Relaxed structures: R-3m NaInSe2(01-12) on Fd-3m Ge(111)

1 cell of NaInSe2(01-12) on 2 of Ge(111), with [2-1-10] along [10-1]; the film is strained by +0.5% and −4.7% in the plane and +1.5% along its normal. The learned potential PET-MAD placed the film on the substrate, for up to three pairs of terminations. DFT then relaxed up to 6 Å on each side of the interface, with the rest of the substrate held and the rest of the film rigid, and the same atoms of each slab alone.

The interface (28 Ge, 2 H, 7 In, 7 Na and 14 Se atoms), relaxed in r2SCAN+rVV10:
58
Lattice="4.0008 0 0 0 6.9296 0 0 0 60.48" pbc="T T F"
H 2.011 1.156 6.794
H 0.011 4.621 6.794
Ge 2.009 1.157 8.335
Ge 0.009 4.622 8.335
Ge 0.008 2.312 9.115
Ge 2.008 5.776 9.115
Ge 0.007 2.311 11.56
Ge 2.008 5.775 11.56
Ge 0.007 0.001 12.382
Ge 2.007 3.465 12.382
Ge 0 0 14.831
Ge 2 3.465 14.831
Ge 2 1.155 15.648
Ge 0 4.62 15.648
Ge 2 1.155 18.098
Ge 0 4.62 18.098
Ge 0 2.31 18.914
Ge 2 5.775 18.914
Ge 0 2.31 21.364
Ge 2 5.775 21.364
Ge 0 0 22.181
Ge 2 3.465 22.181
Ge 3.998 6.921 24.613
Ge 1.998 3.467 24.655
Ge 1.997 1.125 25.441
Ge 3.998 4.63 25.478
Ge 1.994 1 27.901
Ge 3.996 4.759 27.942
Ge 3.995 2.34 28.403
Ge 1.996 5.701 29.091
Se 3.988 2.121 30.84
Na 3.997 6.252 31.494
In 1.985 3.055 32.337
Se 3.982 4.294 33.752
Se 1.982 0.903 33.917
In 3.982 1.962 35.473
Na 1.981 5.472 35.554
Se 1.981 3.038 37.091
Se 3.982 6.788 37.21
In 1.982 0.929 38.809
Na 3.981 4.393 38.811
Se 3.981 2 40.411
Se 1.981 5.75 40.529
Na 1.98 3.355 42.131
In 3.982 6.82 42.129
Se 1.981 0.962 43.731
Se 3.982 4.712 43.849
In 1.982 5.782 45.449
Na 3.981 2.317 45.451
Se 3.981 6.854 47.05
Se 1.981 3.674 47.169
Na 1.979 1.316 48.752
In 3.984 4.705 48.768
Se 1.986 5.881 50.273
Se 3.976 2.553 50.557
Na 3.993 0.077 52.113
In 1.996 3.918 52.085
Se 3.997 4.548 53.679

The strained slab of R-3m NaInSe2(01-12) alone (7 In, 7 Na and 14 Se atoms), relaxed in r2SCAN+rVV10:
28
Lattice="4.0008 0 0 0 6.9296 0 0 0 38.4" pbc="T T F"
Se 3.977 2.127 7.651
In 1.977 2.726 9.248
Na 3.974 6.57 9.181
Se 3.972 4.087 10.78
Se 1.974 0.754 11.045
In 3.974 1.936 12.561
Na 1.973 5.322 12.577
Se 1.973 2.971 14.161
Se 3.974 6.721 14.28
In 1.973 0.861 15.879
Na 3.972 4.325 15.881
Se 3.973 1.933 17.481
Se 1.973 5.682 17.599
Na 1.972 3.287 19.201
In 3.974 6.753 19.199
Se 1.973 0.894 20.801
Se 3.974 4.644 20.919
Na 3.972 2.249 22.52
In 1.973 5.715 22.519
Se 3.973 6.786 24.12
Se 1.973 3.606 24.239
Na 1.971 1.248 25.821
In 3.975 4.637 25.838
Se 1.977 5.814 27.343
Se 3.968 2.485 27.626
Na 3.985 0.01 29.183
In 1.988 3.85 29.155
Se 3.989 4.48 30.749
